Relaxed surfaces of GeMg9In14S32 (R3m)

Miller indices refer to the conventional cell with roughly a = 7.6 Å, c = 74.5 Å. A slab's termination, or an adsorbate's site, needn't be the most stable one. Unless it was free, the lattice is the bulk crystal's, which may come from another functional.

A (01-18) slab (2 Ge, 28 In, 18 Mg and 64 S atoms), relaxed in r2SCAN with the first 52 atoms held:
112
Lattice="7.6194 0 0 0 30.3933 0 0 0 25.1047" pbc="T T F"
S 3.81 26.6 10.968
S 3.81 3.839 11.097
S 3.81 7.453 11.123
S 3.81 11.486 11.136
S 3.81 15.077 11.141
S 3.81 22.634 11.113
S 3.81 30.218 11.102
In 1.902 5.676 11.212
In 5.717 5.676 11.212
S 3.81 19.085 11.169
In 1.916 20.801 11.152
In 5.703 20.801 11.152
In 1.911 28.429 11.176
In 5.708 28.429 11.176
S 0 30.202 11.218
S 0 3.856 11.267
S 0 7.449 11.267
S 0 11.482 11.287
In 1.887 13.313 11.251
In 5.733 13.313 11.251
S 0 15.096 11.325
S 0 19.065 11.276
S 0 26.647 11.264
S 0 22.688 11.429
Mg 3.81 24.582 12.495
Mg 3.81 1.864 12.55
Mg 3.81 9.498 12.576
Mg 3.81 17.067 12.555
S 1.801 5.643 13.811
S 5.818 5.643 13.811
S 1.785 13.306 13.846
S 5.835 13.306 13.846
S 1.708 20.975 13.842
S 5.911 20.975 13.842
Ge 0 22.685 13.846
S 1.815 28.382 13.781
S 5.804 28.382 13.781
S 1.793 1.817 13.945
S 5.826 1.817 13.945
In 0 3.768 13.899
In 0 7.602 13.927
In 0 11.421 13.915
Mg 0 15.149 13.891
In 0 18.88 13.858
S 1.72 24.504 13.92
S 5.9 24.504 13.92
In 0 26.512 13.875
In 0 30.338 13.885
S 1.797 9.468 13.979
S 5.823 9.468 13.979
S 1.82 17.089 13.98
S 5.8 17.089 13.98
S 1.336 2.428 8.033
S 1.323 16.512 8.045
S 5.237 1.733 8.113
S 2.131 9.503 8.192
S 5.702 9.454 8.18
Mg 0.147 14.403 8.239
S 5.236 17.167 8.217
Mg 0.147 4.539 8.301
S 2.179 24.823 8.29
S 5.464 24.776 8.268
S 2.259 28.282 8.407
S 5.554 5.492 8.497
S 2.177 5.8 8.479
S 2.204 13.182 8.521
S 2.094 20.88 8.547
S 5.661 28.105 8.521
In 3.554 3.575 8.638
In 3.9 7.76 8.643
S 5.593 13.383 8.562
S 5.769 21.05 8.602
In 3.83 22.766 8.609
In 4.06 30.006 8.58
In 3.95 11.223 8.651
In 3.553 15.419 8.653
Mg 4.036 19.306 8.65
Ge 3.866 26.418 8.721
Mg 0.015 24.762 9.643
Mg 0.105 9.464 9.688
Mg 7.278 17.153 9.7
Mg 7.357 1.751 9.752
Mg 3.742 13.302 15.302
Mg 3.982 21.225 15.339
Mg 3.831 5.553 15.443
Mg 3.795 28.655 15.396
S 0.037 22.704 16.261
In 5.829 16.669 16.421
In 2.148 17.345 16.416
In 1.946 24.736 16.416
In 5.479 24.915 16.394
S 0.002 0.06 16.488
In 1.926 1.858 16.482
In 5.701 1.86 16.486
S 0.007 3.619 16.512
In 1.804 9.023 16.47
In 5.68 9.527 16.489
S 7.422 7.601 16.58
S 0.336 11.096 16.637
S 0.036 15.059 16.612
Mg 1.193 20.639 16.58
S 7.562 26.265 16.608
S 7.51 18.571 16.737
S 3.672 26.566 16.736
S 3.813 0.166 16.902
S 3.815 3.611 16.861
Mg 6.535 12.975 16.912
S 3.309 19.498 16.949
S 3.839 7.842 16.996
S 3.742 15.522 17.006
S 3.826 23.079 16.957
S 4.47 11.748 17.055

A (11-20) slab (3 Ge, 42 In, 27 Mg and 96 S atoms), relaxed in r2SCAN with the first 80 atoms held:
168
Lattice="13.1971 0 0 4.399 24.7816 0 0 0 26.1622" pbc="T T F"
S 7.591 1.443 10.991
S 10.011 23.301 10.98
S 9.95 4.524 11.086
S 12.033 7.741 11.064
S 14.357 10.783 11.073
S 3.237 13.998 11.068
S 5.568 17.051 11.056
S 7.649 20.213 11.091
In 5.503 3.054 11.17
In 12.101 3.054 11.183
In 3.298 9.305 11.174
In 9.896 9.305 11.179
In 7.688 15.554 11.158
In 14.286 15.554 11.194
In 5.505 21.603 11.165
In 12.104 21.603 11.187
S 3.351 4.524 11.266
S 5.434 7.741 11.288
S 7.758 10.783 11.28
S 9.835 13.998 11.285
S 12.167 17.051 11.296
S 14.248 20.213 11.262
S 0.993 1.443 11.361
S 16.61 23.301 11.373
Mg 8.798 0.681 13.081
S 11.211 1.443 13.081
S 4.399 1.652 13.081
In 2.192 3.054 13.081
S 6.495 4.524 13.081
S 13.197 4.471 13.081
Mg 8.798 5.423 13.081
In 4.399 6.179 13.081
Mg 13.197 6.971 13.081
S 2.329 7.741 13.081
S 8.798 7.852 13.081
In 6.601 9.305 13.081
S 4.399 10.702 13.081
S 10.878 10.783 13.081
Mg 13.197 11.647 13.081
In 8.798 12.447 13.081
Mg 4.399 13.211 13.081
S 6.724 13.998 13.081
S 13.197 14.082 13.081
In 11.019 15.554 13.081
S 8.798 16.929 13.081
S 15.258 17.051 13.081
Mg 4.399 17.703 13.081
Mg 13.197 18.58 13.081
Mg 8.798 19.37 13.081
S 11.096 20.213 13.081
S 4.399 20.258 13.081
In 15.384 21.603 13.081
S 13.197 23.074 13.081
S 6.372 23.301 13.081
Mg 8.798 24.006 13.081
Ge 4.399 24.699 13.081
S 0.993 1.443 14.801
S 16.61 23.301 14.789
S 3.351 4.524 14.896
S 5.434 7.741 14.874
S 7.758 10.783 14.883
S 9.835 13.998 14.878
S 12.167 17.051 14.866
S 14.248 20.213 14.901
In 5.503 3.054 14.992
In 12.101 3.054 14.98
In 3.298 9.305 14.989
In 9.896 9.305 14.983
In 7.688 15.554 15.004
In 14.286 15.554 14.968
In 5.505 21.603 14.997
In 12.104 21.603 14.975
S 9.95 4.524 15.076
S 12.033 7.741 15.098
S 14.357 10.783 15.089
S 3.237 13.998 15.094
S 5.568 17.051 15.106
S 7.649 20.213 15.071
S 7.591 1.443 15.171
S 10.011 23.301 15.183
S 5.254 7.731 7.135
S 9.539 13.792 7.139
S 16.761 23.413 7.173
S 5.74 16.7 7.312
S 7.361 20.506 7.277
S 14.584 10.587 7.402
S 7.11 1.124 7.564
S 2.711 3.192 7.661
In 3.374 9.052 7.738
In 7.815 15.321 7.652
In 5.363 21.964 7.707
In 5.116 2.714 7.872
Mg 6.553 18.57 8.957
S 10.945 1.752 9.109
S 6.683 4.379 9.077
S 12.83 4.609 9.102
Mg 6.563 7.052 9.063
S 9.001 7.611 9.134
Mg 10.92 13.161 9.083
S 15.356 16.782 9.109
S 10.97 20.431 9.128
Mg 15.442 24.055 9.101
Mg 2.21 1.055 9.173
Mg 2.025 5.145 9.187
S 10.973 10.6 9.188
S 13.296 13.998 9.211
In 8.676 21.462 9.209
In 8.786 2.852 9.294
In 13.171 9.477 9.281
S 4.223 10.908 9.307
In 4.418 15.733 9.311
S 8.638 17.131 9.29
S 4.522 20.129 9.307
S 12.976 23.279 9.274
S 1.987 7.684 9.366
In 15.152 12.415 9.351
S 6.421 14.036 9.39
S 6.75 23.305 9.374
In 10.948 6.172 9.531
Ge 11.241 24.675 9.545
Mg 6.44 11.712 9.566
S 4.571 1.169 9.717
Mg 10.715 18.15 9.767
Mg 15.708 18.988 9.831
Mg 15.708 18.988 16.331
S 4.571 1.169 16.446
Mg 10.715 18.15 16.395
In 10.948 6.172 16.631
Mg 6.44 11.712 16.596
Ge 11.241 24.675 16.617
S 1.987 7.684 16.797
In 15.152 12.415 16.811
S 6.421 14.036 16.772
S 6.75 23.305 16.788
In 8.786 2.852 16.868
In 13.171 9.477 16.881
S 4.223 10.908 16.855
In 4.418 15.733 16.851
S 8.638 17.131 16.873
S 4.522 20.129 16.855
S 12.976 23.279 16.888
Mg 2.21 1.055 16.989
Mg 2.025 5.145 16.975
S 9.001 7.611 17.028
S 10.973 10.6 16.975
S 13.296 13.998 16.951
S 10.97 20.431 17.034
In 8.676 21.462 16.953
S 10.945 1.752 17.054
S 6.683 4.379 17.085
S 12.83 4.609 17.06
Mg 6.563 7.052 17.099
Mg 10.92 13.161 17.08
S 15.356 16.782 17.053
Mg 15.442 24.055 17.061
Mg 6.553 18.57 17.206
In 5.116 2.714 18.29
In 3.374 9.052 18.425
S 2.711 3.192 18.501
In 7.815 15.321 18.511
In 5.363 21.964 18.455
S 7.11 1.124 18.598
S 14.584 10.587 18.761
S 5.74 16.7 18.85
S 7.361 20.506 18.885
S 5.254 7.731 19.028
S 9.539 13.792 19.023
S 16.761 23.413 18.989

A (01-18) slab (2 Ge, 28 In, 18 Mg and 64 S atoms), relaxed in r2SCAN with the first 32 atoms held:
112
Lattice="7.6194 0 0 0 30.3933 0 0 0 25.2552" pbc="T T F"
Mg 0 9.341 11.234
Mg 0 1.856 11.315
Mg 0 17.027 11.296
Mg 0 24.628 11.298
S 3.81 18.959 12.406
S 3.81 22.578 12.54
S 3.81 26.592 12.535
S 3.81 3.846 12.574
S 3.81 7.436 12.579
S 3.81 11.444 12.607
In 1.916 13.161 12.59
In 5.703 13.161 12.59
S 3.81 14.994 12.55
In 1.911 20.788 12.614
In 5.708 20.788 12.614
In 1.902 28.429 12.65
In 5.717 28.429 12.65
S 3.81 30.205 12.561
S 0 3.842 12.724
In 1.887 5.672 12.688
In 5.733 5.672 12.688
S 0 11.424 12.713
S 0 19.006 12.702
S 0 22.561 12.655
S 0 26.608 12.704
S 0 30.202 12.705
S 0 7.455 12.763
S 0 15.047 12.867
Mg 3.81 16.941 13.933
Mg 3.81 1.858 14.013
Mg 3.81 9.426 13.992
Mg 3.81 24.617 13.988
S 0 7.808 6.957
S 0 11.242 6.989
S 0 18.751 6.951
S 3.81 7.734 7.111
S 0 15.314 7.158
S 3.81 11.236 7.325
S 3.81 15.399 7.271
In 1.88 9.572 7.419
In 5.74 9.572 7.419
In 1.835 17.011 7.5
In 5.784 17.011 7.5
S 3.81 18.913 7.618
Mg 0 13.194 8.43
Mg 0 6.419 8.852
Mg 0 20.017 8.943
In 3.81 7.512 9.573
S 1.995 1.848 9.699
S 5.624 1.848 9.699
S 1.97 24.723 9.661
S 5.649 24.723 9.661
In 3.81 14.956 9.814
Mg 3.81 11.301 9.86
Ge 3.81 18.902 9.908
S 2.104 28.427 9.916
S 5.515 28.427 9.916
S 2.039 5.584 9.995
S 5.581 5.584 9.995
S 2.043 9.357 9.999
S 5.576 9.357 9.999
S 1.962 13.221 10.009
S 5.657 13.221 10.009
S 2.079 17.184 10.046
S 5.54 17.184 10.046
S 2.119 20.794 9.961
S 5.5 20.794 9.961
Mg 0 27.33 10.047
In 3.81 0.203 10.09
In 3.81 3.631 10.07
In 3.81 22.895 10.068
In 3.81 26.445 10.051
In 0 10.901 15.13
In 0 0.136 15.22
In 0 3.585 15.21
Mg 0 7.542 15.225
S 1.74 16.851 15.184
S 5.879 16.851 15.184
S 1.844 20.767 15.225
S 5.775 20.767 15.225
Mg 3.81 6.752 15.262
S 1.673 13.205 15.285
S 5.947 13.205 15.285
Ge 0 14.957 15.325
S 1.766 24.673 15.26
S 5.853 24.673 15.26
S 1.76 28.455 15.3
S 5.859 28.455 15.3
S 1.716 5.6 15.36
S 5.903 5.6 15.36
In 0 18.888 15.407
In 0 22.637 15.387
S 1.803 1.821 15.599
S 5.816 1.821 15.599
S 1.861 9.241 15.577
S 5.759 9.241 15.577
In 0 26.559 15.712
Mg 3.81 13.929 16.276
Mg 3.81 27.716 16.447
Mg 3.81 20.783 16.853
S 0 15.126 17.625
In 1.974 16.983 17.717
In 5.645 16.983 17.717
In 1.955 24.486 17.846
In 5.664 24.486 17.846
S 0 22.77 17.914
S 0 18.632 17.955
S 3.81 18.704 18.119
S 3.81 15.261 18.248
S 0 26.258 18.17
S 3.81 22.805 18.254
S 3.81 26.259 18.29

A (0 1 -1 11) slab (3 Ge, 42 In, 27 Mg and 96 S atoms), relaxed in r2SCAN with the first 64 atoms held:
168
Lattice="7.6194 0 0 3.8097 34.6339 0 0 0 28.3386" pbc="T T F"
S 1.708 12.204 11.621
S 5.911 12.204 11.621
S 3.81 29.293 11.556
Mg 3.81 4.278 11.726
S 7.619 29.267 11.698
Ge 7.619 13.893 11.891
Mg 3.81 23.55 12.098
S 5.9 15.678 12.247
S 9.339 15.678 12.247
S 3.81 33.275 12.196
S 7.619 33.248 12.344
In 7.619 17.669 12.514
In 1.923 0.428 12.593
In 5.696 0.428 12.593
S 5.804 19.53 12.712
S 9.434 19.53 12.712
S 7.619 2.187 12.759
S 3.81 2.177 12.943
Mg 3.81 11.861 12.981
In 7.619 21.447 13.118
Mg 3.81 31.088 13.309
S 7.619 6.142 13.409
S 3.81 6.106 13.511
S 5.826 23.287 13.468
S 9.412 23.287 13.468
In 1.894 7.841 13.658
In 5.726 7.841 13.658
In 7.619 25.222 13.726
S 7.619 9.658 13.904
S 5.818 27.087 13.931
S 9.421 27.087 13.931
S 3.81 9.661 14.225
Mg 3.81 19.369 14.164
In 7.619 29.005 14.349
S 7.619 13.597 14.378
Mg 7.619 3.934 14.464
S 3.81 13.598 14.677
S 5.823 30.839 14.691
S 9.416 30.839 14.691
In 1.898 15.372 14.867
In 5.721 15.372 14.867
In 7.619 32.779 14.931
S 7.619 17.151 15.072
S 2.025 0.018 15.155
S 5.594 0.018 15.155
S 3.81 17.117 15.184
Mg 3.81 26.896 15.364
Mg 3.81 1.832 15.486
Mg 7.619 11.366 15.573
S 7.619 21.118 15.691
S 1.99 3.734 15.875
S 5.629 3.734 15.875
S 3.81 21.107 15.861
In 3.81 5.522 16.033
In 5.712 22.914 16.09
In 9.527 22.914 16.09
S 2.101 7.595 16.342
S 5.518 7.595 16.342
S 7.619 24.683 16.278
S 3.81 24.657 16.42
Mg 3.81 34.302 16.447
Ge 3.81 9.283 16.613
Mg 7.619 18.94 16.819
S 7.619 28.666 16.918
S 3.808 3.451 7.304
Ge 3.835 18.7 7.31
S 5.454 20.502 7.545
S 7.619 3.348 7.593
S 9.6 20.166 7.609
S 3.798 6.846 7.802
S 9.917 24.136 7.763
S 6.119 24.756 7.752
In 1.928 5.091 8.044
In 5.679 5.091 8.043
In 3.591 22.09 8.011
S 7.608 6.777 8.133
S 3.683 10.954 8.395
Mg 7.44 26.75 8.423
S 7.328 10.759 8.642
In 3.967 25.912 8.575
S 9.661 27.732 8.639
S 5.441 28.073 8.698
S 4.468 14.693 8.797
Mg 3.818 1.699 8.905
S 9.67 31.728 8.954
S 5.642 31.833 8.973
In 1.694 12.122 9.114
In 5.552 12.47 9.13
Mg 7.802 23.813 9.249
In 3.882 30.085 9.178
Mg 6.375 16.052 9.445
Mg 3.747 8.535 9.52
S 8 14.283 9.461
S 3.867 18.105 9.744
In 3.821 33.475 9.696
S 1.781 0.796 9.915
S 5.852 0.763 9.899
S 7.542 18.126 9.899
In 7.628 2.752 10.094
In 5.742 19.985 10.129
In 9.544 19.885 10.169
S 1.778 4.617 10.547
S 5.838 4.592 10.542
S 3.819 21.718 10.497
S 7.672 21.696 10.467
Mg 7.641 31.575 10.475
Mg 7.604 6.463 10.674
Mg 3.662 15.806 10.813
S 7.649 25.716 10.961
S 5.695 8.339 11.101
S 1.801 8.394 11.084
S 3.862 25.741 11.089
In 7.521 10.05 11.267
In 9.522 27.527 11.287
In 5.721 27.569 11.367
S 2.103 11.14 16.806
S 5.538 11.094 16.858
S 3.861 28.644 16.99
In 3.832 13.108 17.343
In 9.56 30.402 17.295
In 5.713 30.479 17.335
S 1.988 14.935 17.449
S 5.674 14.933 17.448
S 3.776 32.171 17.577
Mg 7.432 7.574 17.73
S 7.598 32.223 17.679
In 3.823 16.783 17.923
S 7.707 1.495 17.999
S 5.595 18.744 18.06
S 9.646 18.731 18.057
S 3.93 1.666 18.213
Mg 7.676 26.457 18.173
In 5.946 3.379 18.405
In 1.991 3.376 18.48
In 3.799 20.6 18.571
S 3.99 5.096 18.707
S 5.579 22.545 18.714
S 9.66 22.548 18.708
S 7.934 5.502 18.774
In 3.844 24.568 18.942
Mg 2.405 6.829 18.961
S 3.702 8.964 18.989
Mg 7.651 14.826 19.062
In 1.857 10.871 19.325
In 5.931 10.991 19.376
In 3.911 28.002 19.437
Mg 7.318 34.269 19.404
S 7.623 9.127 19.631
S 5.652 26.194 19.638
S 9.709 26.207 19.628
S 3.882 12.376 19.847
Mg 7.626 21.69 19.751
S 9.808 29.901 19.913
S 5.655 30.041 19.925
S 7.741 12.577 20.034
Mg 7.822 31.259 20.061
Mg 3.813 31.836 20.052
In 7.253 0.461 20.249
S 3.817 16.522 20.433
In 5.756 18.277 20.597
In 9.488 18.272 20.596
S 9.238 33.372 20.697
S 7.623 16.544 20.778
S 5.352 33.662 20.783
S 6.87 2.838 20.971
S 1.311 3.096 20.964
S 3.808 19.981 21.035
S 7.621 19.936 21.314

A (01-12) slab (2 Ge, 28 In, 18 Mg and 64 S atoms), relaxed in r2SCAN with the first 46 atoms held:
112
Lattice="7.6194 0 0 0 25.169 0 0 0 26.623" pbc="T T F"
S 1.995 1.58 11.173
S 5.625 1.58 11.173
S 3.81 7.846 11.221
S 1.785 14.301 11.179
S 5.835 14.301 11.179
S 0 20.413 11.217
S 0 7.905 11.352
S 3.81 20.596 11.481
Mg 0 22.764 11.635
Mg 3.81 10.317 11.659
In 0 12.627 12.048
In 1.894 18.772 12.037
In 5.726 18.772 12.037
In 1.902 6.278 12.061
In 5.717 6.278 12.061
In 3.81 25.099 12.057
Mg 3.81 14.739 12.444
Mg 0 2.264 12.464
S 3.81 4.569 12.742
S 0 17.228 12.786
S 0 4.656 12.888
S 1.797 10.889 12.941
S 5.823 10.889 12.941
S 3.81 17.255 12.891
S 2.09 23.303 12.956
S 5.529 23.303 12.956
In 0 9.18 13.691
Ge 3.81 21.628 13.667
S 1.801 7.36 14.424
S 5.818 7.36 14.424
S 2.101 20.079 14.394
S 5.518 20.079 14.394
S 3.81 0.942 14.463
S 0 13.593 14.475
S 0 0.976 14.574
S 3.81 13.688 14.632
Mg 3.81 3.404 14.9
Mg 0 15.996 14.901
In 0 5.702 15.305
In 1.923 12.045 15.327
In 5.696 12.045 15.327
In 3.81 18.192 15.304
In 1.911 24.525 15.294
In 5.708 24.525 15.294
Mg 3.81 8.008 15.717
Mg 0 20.561 15.712
Ge 0 22.623 7.294
In 3.809 9.96 7.529
S 0 1.881 7.718
S 1.967 8.297 7.73
S 5.652 8.297 7.73
S 3.81 14.544 7.721
S 1.725 21.063 7.8
S 5.895 21.063 7.8
S 3.81 2.088 8.041
S -0.001 14.754 7.969
Mg 0 4.017 8.834
In 1.892 0.596 8.864
In 5.728 0.596 8.864
In 3.81 6.936 8.87
In 1.862 13.352 8.869
In 5.757 13.351 8.87
Mg 3.81 16.682 8.851
In 0 19.557 8.876
Mg -0.001 9.047 9.128
Mg 3.81 21.622 9.123
S 0 23.968 9.4
S 0.001 11.53 9.476
S 3.81 11.557 9.456
S 3.81 24.073 9.481
S 2.034 5.107 9.597
S 5.585 5.107 9.597
S 1.778 17.745 9.603
S 5.841 17.745 9.603
Mg 0 16.019 10.341
In 3.81 3.344 10.374
S 3.81 22.761 15.799
S 1.75 3.915 16.031
S 5.868 3.921 16.041
S 0 10.386 16.012
S 2.001 16.519 16.139
S 5.639 16.577 16.134
S 0.001 22.899 16.105
S 3.832 10.43 16.206
Mg 3.86 14.991 17.098
In 0.002 2.108 17.153
S 1.849 0.439 17.638
S 5.788 0.429 17.642
S 3.792 19.35 17.649
S 0.01 6.758 17.698
S 5.551 13.204 17.716
S 1.888 13.274 17.697
S 3.802 6.802 17.894
S 0.004 19.519 17.931
Mg 7.237 9.101 18.075
Mg 3.804 21.778 18.169
In 2.027 5.005 18.317
In 5.634 5.043 18.323
Mg 3.822 1.548 18.376
In 1.884 17.689 18.419
In 5.715 17.735 18.428
Mg 7.473 14.352 18.581
In 7.617 22.26 18.65
In 4.403 11.129 18.661
S 0.019 3.667 19.22
S 2.095 11.862 19.219
S 3.81 16.304 19.316
S 3.837 3.675 19.5
S 7.597 16.481 19.621
S 5.505 22.533 19.64
S 2.11 22.566 19.633
S 5.918 9.81 19.867
